Crystal record: In5SbP2S3 (Pmm2)

This crystal was built from In5As3S3 (Pmm2; itself a constructed crystal) by replacing As by Sb, then replacing 66.7% of the Sb by P in an ordered pattern.

Method
HSE06: hybrid DFT (VASP), gave the structure
r2SCAN: meta-GGA DFT (VASP), relaxed for itself
PET-OMat-S: machine-learned potential, relaxed for itself

Computing times, on virtual CPUs of a shared Intel Xeon server
Method | k-points | One run
HSE06 (VASP) | 3×1×2 | 5.2 min on 2 CPUs
r2SCAN (VASP) | 6×2×4 | 3.2 min on 2 CPUs
sX-LDA (VASP) | 3×1×2 | 1.9 min on 4 CPUs
PET-OMat-S | n/a | under 1 s on 1 CPU
One run is the wall time to compute the 11-atom cell from scratch, at fixed geometry with those k-points, plus any analysis of its bands, orbitals and charges, which differs between methods. Semilocal runs correct the energies, forces and stresses of HSE06 (VASP) for a coarse k-mesh, and a single run's time leaves them out.

Spin-orbit coupling is left out of the properties listed below, though the crystal holds Sb. The formation energy's elemental references include orthorhombic P and the S8 molecule. Optical values are for the mean permittivity over polarisations, from direct transitions, broadened by 0.1 eV or more, and lack excitons, local fields and phonons. They have a k-mesh of their own (10×4×6), which can leave them a few per cent off. For HSE06 they come from its own bands, often on a coarser mesh. The onset of absorption is not the band gap. In tests on known crystals, it was typically 23% too low in PBEsol and 8% too low in r2SCAN, but 9% too high with the hybrid HSE06. The HSE06 k-mesh is coarse, which can put its gap about 0.1 eV off.

Structure
The crystal is orthorhombic (Pmm2). Its primitive cell in extended XYZ format, in Å:
11
Lattice="0 4.188 0 0 0 12.3944 6.0427 0 0" pbc="T T T"
S 4.789 0 6.197
S 1.642 2.094 4.287
S 1.642 2.094 8.107
Sb 1.608 2.094 0
P 4.627 0 2.244
P 4.627 0 10.151
In 5.869 0 0
In 0.171 0 4.266
In 0.171 0 8.129
In 3.168 2.094 2.315
In 3.168 2.094 10.079

Properties
Property | HSE06 | r2SCAN | PET-OMat-S
Band gap (eV) | 0.80 | 0.38 | n/a
Formation energy (eV/atom) | −0.411 | −0.466 | −0.315
Volume per atom (Å³) | 28.51 | 28.45 | 29.52
Onset of strong absorption (10 per μm), in eV | 2.86 | 2.46 | n/a

In HSE06 the valence edge is mainly Sb p. All-electron PBEsol in the program Elk disagrees on the band gap, giving 0.00 eV. PBEsol in the program VASP disagrees on the band gap, giving 0.00 eV.

Stability
At 0 K, PET-OMat-S finds no imaginary vibration in a supercell of 44 atoms. Its HSE06 energy of mixing from In5Sb3S3 and In5P3S3 in the Pmm2 structure is +16 meV/atom.